Relaxed structures from a DFT study of cyclo[CH2CH2CHCHCH] adsorbed on Al-terminated Al3Ti(110)

They can include metastable forms and reference structures, such as a clean host or a free molecule. Learned potentials proposed many of the starting structures, and made any amorphous part.

A slab (Al66C5H7Ti18), relaxed in rev-vdW-DF2 with the first 48 atoms held:
96
Lattice="10.842 0 0 -2.7105 12.9145 0 0 0 25" pbc="T T F"
Al 1.355 2.152 6
Al 4.066 2.152 6
Al 6.776 2.152 6
Al 9.487 2.152 6
Al -1.355 6.457 6
Al 1.355 6.457 6
Al 4.066 6.457 6
Al 6.776 6.457 6
Al -1.355 10.762 6
Al 1.355 10.762 6
Al 4.066 10.762 6
Al 6.776 10.762 6
Al 0 0 7.355
Ti 2.711 0 7.355
Al 5.421 0 7.355
Ti 8.132 0 7.355
Ti 0 4.305 7.355
Al 2.71 4.305 7.355
Ti 5.421 4.305 7.355
Al 8.132 4.305 7.355
Al 0 8.61 7.355
Ti 2.711 8.61 7.355
Al 5.421 8.61 7.355
Ti 8.131 8.61 7.355
Al 1.355 2.152 8.71
Al 4.066 2.152 8.71
Al 6.776 2.152 8.71
Al 9.487 2.152 8.71
Al -1.355 6.457 8.71
Al 1.355 6.457 8.71
Al 4.066 6.457 8.71
Al 6.776 6.457 8.71
Al -1.355 10.762 8.71
Al 1.355 10.762 8.71
Al 4.066 10.762 8.71
Al 6.776 10.762 8.71
Ti 0 0 10.066
Al 2.711 0 10.066
Ti 5.421 0 10.066
Al 8.132 0 10.066
Al 0 4.305 10.066
Ti 2.71 4.305 10.066
Al 5.421 4.305 10.066
Ti 8.132 4.305 10.066
Ti 0 8.61 10.066
Al 2.711 8.61 10.066
Ti 5.421 8.61 10.066
Al 8.131 8.61 10.066
Al 1.351 2.152 11.379
Al 4.062 2.151 11.429
Al 6.78 2.152 11.421
Al 9.49 2.152 11.38
Al -1.353 6.46 11.41
Al 1.354 6.459 11.409
Al 4.067 6.456 11.407
Al 6.776 6.456 11.408
Al -1.352 10.761 11.408
Al 1.355 10.768 11.407
Al 4.066 10.767 11.407
Al 6.771 10.759 11.408
Ti 2.697 0.003 12.754
Ti 8.143 0.004 12.755
Ti 0 4.308 12.769
Ti 5.422 4.294 12.766
Ti 2.71 8.621 12.786
Ti 8.132 8.611 12.787
Al 8.131 12.889 12.939
Al 5.42 0.096 12.973
Al 2.715 4.299 12.978
Al 8.129 4.306 12.974
Al 0.001 8.621 12.968
Al 5.42 8.618 12.967
Al 1.331 2.136 14.006
Al 9.508 2.136 14.006
Al -1.354 6.463 14.064
Al 1.357 6.466 14.063
Al 4.071 6.456 14.057
Al 6.771 6.456 14.056
Al -1.351 10.774 14.065
Al 1.354 10.797 14.053
Al 4.067 10.794 14.052
Al 6.771 10.774 14.064
Al 4.022 2.178 14.229
Al 6.82 2.187 14.209
H 6.521 4.437 16.225
H 5.525 0.324 16.287
H 4.163 4.371 16.327
C 5.482 1.411 16.397
C 4.27 2.158 16.387
C 6.619 2.24 16.43
H 3.353 1.661 16.721
H 7.59 1.832 16.723
C 4.612 3.559 16.922
C 6.172 3.631 16.894
H 4.228 3.67 17.95
H 6.586 3.85 17.891

A slab (Al66C5H7Ti18), relaxed in rev-vdW-DF2 with the first 48 atoms held:
96
Lattice="10.842 0 0 -2.7105 12.9145 0 0 0 25" pbc="T T F"
Al 1.355 2.152 6
Al 4.066 2.152 6
Al 6.776 2.152 6
Al 9.487 2.152 6
Al -1.355 6.457 6
Al 1.355 6.457 6
Al 4.066 6.457 6
Al 6.776 6.457 6
Al -1.355 10.762 6
Al 1.355 10.762 6
Al 4.066 10.762 6
Al 6.776 10.762 6
Al 0 0 7.355
Ti 2.711 0 7.355
Al 5.421 0 7.355
Ti 8.132 0 7.355
Ti 0 4.305 7.355
Al 2.71 4.305 7.355
Ti 5.421 4.305 7.355
Al 8.132 4.305 7.355
Al 0 8.61 7.355
Ti 2.711 8.61 7.355
Al 5.421 8.61 7.355
Ti 8.131 8.61 7.355
Al 1.355 2.152 8.71
Al 4.066 2.152 8.71
Al 6.776 2.152 8.71
Al 9.487 2.152 8.71
Al -1.355 6.457 8.71
Al 1.355 6.457 8.71
Al 4.066 6.457 8.71
Al 6.776 6.457 8.71
Al -1.355 10.762 8.71
Al 1.355 10.762 8.71
Al 4.066 10.762 8.71
Al 6.776 10.762 8.71
Ti 0 0 10.066
Al 2.711 0 10.066
Ti 5.421 0 10.066
Al 8.132 0 10.066
Al 0 4.305 10.066
Ti 2.71 4.305 10.066
Al 5.421 4.305 10.066
Ti 8.132 4.305 10.066
Ti 0 8.61 10.066
Al 2.711 8.61 10.066
Ti 5.421 8.61 10.066
Al 8.131 8.61 10.066
Al 1.359 2.152 11.422
Al 4.069 2.152 11.38
Al 6.772 2.152 11.379
Al 9.483 2.151 11.428
Al -1.354 6.456 11.407
Al 1.355 6.456 11.408
Al 4.068 6.46 11.41
Al 6.775 6.459 11.409
Al -1.355 10.767 11.407
Al 1.351 10.759 11.408
Al 4.069 10.761 11.408
Al 6.776 10.768 11.407
Ti 2.723 0.004 12.755
Ti 8.118 0.003 12.755
Ti 0.002 4.294 12.766
Ti 5.421 4.308 12.769
Ti 2.712 8.611 12.787
Ti 8.131 8.621 12.786
Al 2.711 12.889 12.939
Al 0 0.096 12.973
Al 2.708 4.305 12.974
Al 8.136 4.3 12.977
Al -0.001 8.618 12.967
Al 5.422 8.621 12.968
Al 4.088 2.136 14.006
Al 6.753 2.136 14.006
Al -1.349 6.456 14.056
Al 1.35 6.456 14.056
Al 4.067 6.463 14.064
Al 6.778 6.466 14.063
Al -1.354 10.794 14.052
Al 1.35 10.773 14.063
Al 4.071 10.774 14.065
Al 6.775 10.797 14.053
Al 1.4 2.185 14.21
Al 9.444 2.18 14.227
H 1.127 4.431 16.231
H 0.086 0.325 16.288
H 9.609 4.384 16.316
C 0.054 1.413 16.398
C 1.2 2.232 16.426
C 9.692 2.17 16.391
H 8.77 1.682 16.723
H 2.166 1.814 16.719
C 0.766 3.626 16.894
C 10.048 3.57 16.918
H 9.662 3.693 17.944
H 1.18 3.835 17.894

A slab (Al66C5H7Ti18), relaxed in rev-vdW-DF2 with the first 48 atoms held:
96
Lattice="10.842 0 0 -2.7105 12.9145 0 0 0 25" pbc="T T F"
Al 1.355 2.152 6
Al 4.066 2.152 6
Al 6.776 2.152 6
Al 9.487 2.152 6
Al -1.355 6.457 6
Al 1.355 6.457 6
Al 4.066 6.457 6
Al 6.776 6.457 6
Al -1.355 10.762 6
Al 1.355 10.762 6
Al 4.066 10.762 6
Al 6.776 10.762 6
Al 0 0 7.355
Ti 2.711 0 7.355
Al 5.421 0 7.355
Ti 8.132 0 7.355
Ti 0 4.305 7.355
Al 2.71 4.305 7.355
Ti 5.421 4.305 7.355
Al 8.132 4.305 7.355
Al 0 8.61 7.355
Ti 2.711 8.61 7.355
Al 5.421 8.61 7.355
Ti 8.131 8.61 7.355
Al 1.355 2.152 8.71
Al 4.066 2.152 8.71
Al 6.776 2.152 8.71
Al 9.487 2.152 8.71
Al -1.355 6.457 8.71
Al 1.355 6.457 8.71
Al 4.066 6.457 8.71
Al 6.776 6.457 8.71
Al -1.355 10.762 8.71
Al 1.355 10.762 8.71
Al 4.066 10.762 8.71
Al 6.776 10.762 8.71
Ti 0 0 10.066
Al 2.711 0 10.066
Ti 5.421 0 10.066
Al 8.132 0 10.066
Al 0 4.305 10.066
Ti 2.71 4.305 10.066
Al 5.421 4.305 10.066
Ti 8.132 4.305 10.066
Ti 0 8.61 10.066
Al 2.711 8.61 10.066
Ti 5.421 8.61 10.066
Al 8.131 8.61 10.066
Al 6.773 2.148 11.443
Al 1.357 2.154 11.385
Al 4.064 2.154 11.38
Al 9.493 2.152 11.398
Al 1.351 6.462 11.408
Al 4.067 6.461 11.407
Al 6.775 6.456 11.408
Al 9.485 6.455 11.404
Al -1.351 10.761 11.408
Al 1.356 10.763 11.407
Al 4.068 10.765 11.409
Al 6.778 10.764 11.405
Ti 2.715 0 12.771
Ti 0.008 4.305 12.762
Ti 5.405 4.308 12.758
Ti 2.711 8.615 12.787
Ti 8.134 8.604 12.782
Ti 5.433 12.909 12.75
Al 2.707 4.332 12.943
Al 0 0.01 12.977
Al 5.436 0.026 12.97
Al 8.126 4.227 12.997
Al 0.001 8.608 12.963
Al 5.423 8.608 12.965
Al 1.379 2.17 14.011
Al 4.041 2.179 14.009
Al 9.484 6.447 14.046
Al 6.776 6.438 14.054
Al 1.35 6.453 14.064
Al 4.07 6.452 14.062
Al -1.352 10.759 14.063
Al 1.359 10.765 14.059
Al 4.077 10.776 14.06
Al 6.778 10.762 14.053
Al 6.727 2.148 14.242
Al 9.539 2.148 14.151
H 9.095 4.469 16.133
H 8.558 0.358 16.238
C 7.088 2.062 16.304
C 8.402 1.432 16.372
H 6.731 4.256 16.442
C 9.418 2.346 16.558
H 6.268 1.455 16.714
H -0.388 2.071 16.76
C 7.295 3.455 16.946
C 8.831 3.708 16.89
H 9.228 4.082 17.847
H 6.953 3.433 17.994

A slab (Al66C5H7Ti18), relaxed in rev-vdW-DF2 with the first 48 atoms held:
96
Lattice="10.842 0 0 -2.7105 12.9145 0 0 0 25" pbc="T T F"
Al 1.355 2.152 6
Al 4.066 2.152 6
Al 6.776 2.152 6
Al 9.487 2.152 6
Al -1.355 6.457 6
Al 1.355 6.457 6
Al 4.066 6.457 6
Al 6.776 6.457 6
Al -1.355 10.762 6
Al 1.355 10.762 6
Al 4.066 10.762 6
Al 6.776 10.762 6
Al 0 0 7.355
Ti 2.711 0 7.355
Al 5.421 0 7.355
Ti 8.132 0 7.355
Ti 0 4.305 7.355
Al 2.71 4.305 7.355
Ti 5.421 4.305 7.355
Al 8.132 4.305 7.355
Al 0 8.61 7.355
Ti 2.711 8.61 7.355
Al 5.421 8.61 7.355
Ti 8.131 8.61 7.355
Al 1.355 2.152 8.71
Al 4.066 2.152 8.71
Al 6.776 2.152 8.71
Al 9.487 2.152 8.71
Al -1.355 6.457 8.71
Al 1.355 6.457 8.71
Al 4.066 6.457 8.71
Al 6.776 6.457 8.71
Al -1.355 10.762 8.71
Al 1.355 10.762 8.71
Al 4.066 10.762 8.71
Al 6.776 10.762 8.71
Ti 0 0 10.066
Al 2.711 0 10.066
Ti 5.421 0 10.066
Al 8.132 0 10.066
Al 0 4.305 10.066
Ti 2.71 4.305 10.066
Al 5.421 4.305 10.066
Ti 8.132 4.305 10.066
Ti 0 8.61 10.066
Al 2.711 8.61 10.066
Ti 5.421 8.61 10.066
Al 8.131 8.61 10.066
Al 6.771 2.148 11.407
Al 9.488 2.149 11.407
Al 1.354 2.154 11.408
Al 4.064 2.153 11.405
Al 1.351 6.46 11.441
Al 4.072 6.458 11.4
Al 6.777 6.456 11.384
Al 9.484 6.456 11.38
Al -1.355 10.761 11.405
Al 1.358 10.758 11.406
Al 4.067 10.76 11.408
Al 6.78 10.764 11.409
Ti 2.711 0.002 12.784
Ti -0.018 4.301 12.759
Ti 5.427 4.305 12.761
Ti 2.72 8.614 12.751
Ti 8.134 8.61 12.771
Ti 5.422 12.912 12.786
Al 8.126 4.277 12.943
Al 0.001 0.004 12.964
Al 5.42 0 12.964
Al 2.704 4.383 12.998
Al 0.013 8.581 12.974
Al 5.419 8.601 12.973
Al 4.061 2.161 14.049
Al 6.798 6.44 14.01
Al 9.458 6.431 14.009
Al 1.354 2.171 14.053
Al 6.769 2.157 14.063
Al 9.49 2.159 14.063
Al -1.352 10.761 14.058
Al 1.363 10.751 14.056
Al 4.065 10.76 14.056
Al 6.779 10.763 14.063
Al 1.302 6.456 14.242
Al 4.115 6.468 14.154
H 3.74 4.165 16.147
H 3.072 8.272 16.234
C 1.656 6.529 16.311
H 1.37 4.323 16.416
C 2.948 7.194 16.37
C 3.995 6.308 16.536
H 5.02 6.619 16.744
H 0.817 7.108 16.721
C 3.449 4.932 16.888
C 1.904 5.135 16.936
H 3.854 4.59 17.854
H 1.552 5.131 17.981

A slab (Al66C5H7Ti18), relaxed in rev-vdW-DF2 with the first 48 atoms held:
96
Lattice="10.842 0 0 -2.7105 12.9145 0 0 0 25" pbc="T T F"
Al 1.355 2.152 6
Al 4.066 2.152 6
Al 6.776 2.152 6
Al 9.487 2.152 6
Al -1.355 6.457 6
Al 1.355 6.457 6
Al 4.066 6.457 6
Al 6.776 6.457 6
Al -1.355 10.762 6
Al 1.355 10.762 6
Al 4.066 10.762 6
Al 6.776 10.762 6
Al 0 0 7.355
Ti 2.711 0 7.355
Al 5.421 0 7.355
Ti 8.132 0 7.355
Ti 0 4.305 7.355
Al 2.71 4.305 7.355
Ti 5.421 4.305 7.355
Al 8.132 4.305 7.355
Al 0 8.61 7.355
Ti 2.711 8.61 7.355
Al 5.421 8.61 7.355
Ti 8.131 8.61 7.355
Al 1.355 2.152 8.71
Al 4.066 2.152 8.71
Al 6.776 2.152 8.71
Al 9.487 2.152 8.71
Al -1.355 6.457 8.71
Al 1.355 6.457 8.71
Al 4.066 6.457 8.71
Al 6.776 6.457 8.71
Al -1.355 10.762 8.71
Al 1.355 10.762 8.71
Al 4.066 10.762 8.71
Al 6.776 10.762 8.71
Ti 0 0 10.066
Al 2.711 0 10.066
Ti 5.421 0 10.066
Al 8.132 0 10.066
Al 0 4.305 10.066
Ti 2.71 4.305 10.066
Al 5.421 4.305 10.066
Ti 8.132 4.305 10.066
Ti 0 8.61 10.066
Al 2.711 8.61 10.066
Ti 5.421 8.61 10.066
Al 8.131 8.61 10.066
Al 1.362 2.151 11.418
Al 4.072 2.154 11.404
Al 6.785 2.157 11.411
Al 9.492 2.151 11.403
Al 1.35 6.458 11.41
Al 4.058 6.452 11.41
Al 6.774 6.458 11.411
Al 9.483 6.459 11.412
Al 1.361 10.759 11.367
Al 4.068 10.76 11.406
Al 6.775 10.762 11.369
Al -1.353 10.764 11.48
Ti 2.741 0.004 12.741
Ti 8.14 -0.001 12.771
Ti 0.003 4.295 12.793
Ti 5.423 4.304 12.786
Ti 2.709 8.608 12.772
Ti 8.117 8.613 12.773
Al -2.688 12.882 12.943
Al 5.439 0.017 12.952
Al 2.71 4.292 12.982
Al 8.135 4.308 12.967
Al 5.413 8.589 12.954
Al -0.018 8.657 13.006
Al 6.757 10.742 13.993
Al 1.385 10.783 13.989
Al 1.374 2.086 14.102
Al 4.074 2.147 14.053
Al 6.786 2.151 14.069
Al 9.496 2.151 14.053
Al -1.358 6.471 14.066
Al 1.353 6.455 14.06
Al 4.063 6.456 14.066
Al 6.779 6.462 14.065
Al 4.07 10.763 14.054
Al -1.345 10.826 14.335
H 3.589 0.095 16.289
C -1.425 11.107 16.403
H 7.762 12.659 16.537
H 0.75 10.604 16.625
H -2.044 10.26 16.744
C -2.02 12.434 16.685
C 1.612 0.42 17.096
C -0.051 11.192 17.11
C 0.268 12.703 17.166
H 1.407 1.461 17.351
H 3.552 0.074 18.061
H -0.151 10.799 18.137

A slab (Al66C5H7Ti18), relaxed in rev-vdW-DF2 with the first 48 atoms held:
96
Lattice="10.842 0 0 -2.7105 12.9145 0 0 0 25" pbc="T T F"
Al 1.355 2.152 6
Al 4.066 2.152 6
Al 6.776 2.152 6
Al 9.487 2.152 6
Al -1.355 6.457 6
Al 1.355 6.457 6
Al 4.066 6.457 6
Al 6.776 6.457 6
Al -1.355 10.762 6
Al 1.355 10.762 6
Al 4.066 10.762 6
Al 6.776 10.762 6
Al 0 0 7.355
Ti 2.711 0 7.355
Al 5.421 0 7.355
Ti 8.132 0 7.355
Ti 0 4.305 7.355
Al 2.71 4.305 7.355
Ti 5.421 4.305 7.355
Al 8.132 4.305 7.355
Al 0 8.61 7.355
Ti 2.711 8.61 7.355
Al 5.421 8.61 7.355
Ti 8.131 8.61 7.355
Al 1.355 2.152 8.71
Al 4.066 2.152 8.71
Al 6.776 2.152 8.71
Al 9.487 2.152 8.71
Al -1.355 6.457 8.71
Al 1.355 6.457 8.71
Al 4.066 6.457 8.71
Al 6.776 6.457 8.71
Al -1.355 10.762 8.71
Al 1.355 10.762 8.71
Al 4.066 10.762 8.71
Al 6.776 10.762 8.71
Ti 0 0 10.066
Al 2.711 0 10.066
Ti 5.421 0 10.066
Al 8.132 0 10.066
Al 0 4.305 10.066
Ti 2.71 4.305 10.066
Al 5.421 4.305 10.066
Ti 8.132 4.305 10.066
Ti 0 8.61 10.066
Al 2.711 8.61 10.066
Ti 5.421 8.61 10.066
Al 8.131 8.61 10.066
Al 1.357 2.155 11.41
Al 4.064 2.155 11.409
Al 6.776 2.151 11.407
Al 9.486 2.151 11.409
Al 1.359 6.456 11.409
Al 4.066 6.463 11.407
Al 6.776 6.462 11.407
Al 9.482 6.455 11.408
Al -1.352 10.762 11.38
Al 1.351 10.762 11.379
Al 4.062 10.761 11.425
Al 6.779 10.762 11.426
Ti 2.709 0.003 12.769
Ti 0 4.305 12.787
Ti 5.42 4.316 12.786
Ti 2.697 8.613 12.755
Ti 8.143 8.613 12.755
Ti 5.42 12.904 12.766
Al -0.001 8.584 12.939
Al 10.837 -0.001 12.974
Al 2.711 4.316 12.967
Al 8.13 4.314 12.968
Al 5.42 8.707 12.974
Al 2.713 12.911 12.976
Al -1.335 10.745 14.006
Al 1.33 10.746 14.006
Al 9.479 2.15 14.057
Al 1.355 2.158 14.063
Al 4.066 2.162 14.064
Al 6.78 2.153 14.056
Al 1.359 6.47 14.065
Al 4.064 6.492 14.052
Al 6.777 6.49 14.053
Al 9.481 6.469 14.064
Al 4.02 10.79 14.218
Al 6.818 10.796 14.22
H 6.923 0.098 16.276
H 9.284 0.115 16.266
H 5.429 8.936 16.29
C 5.42 10.024 16.398
C 4.239 10.804 16.406
C 6.589 10.822 16.408
H 3.297 10.343 16.718
H 7.537 10.378 16.727
C 4.621 12.205 16.906
C 6.183 12.219 16.903
H 4.221 12.364 17.921
H 6.585 12.391 17.915
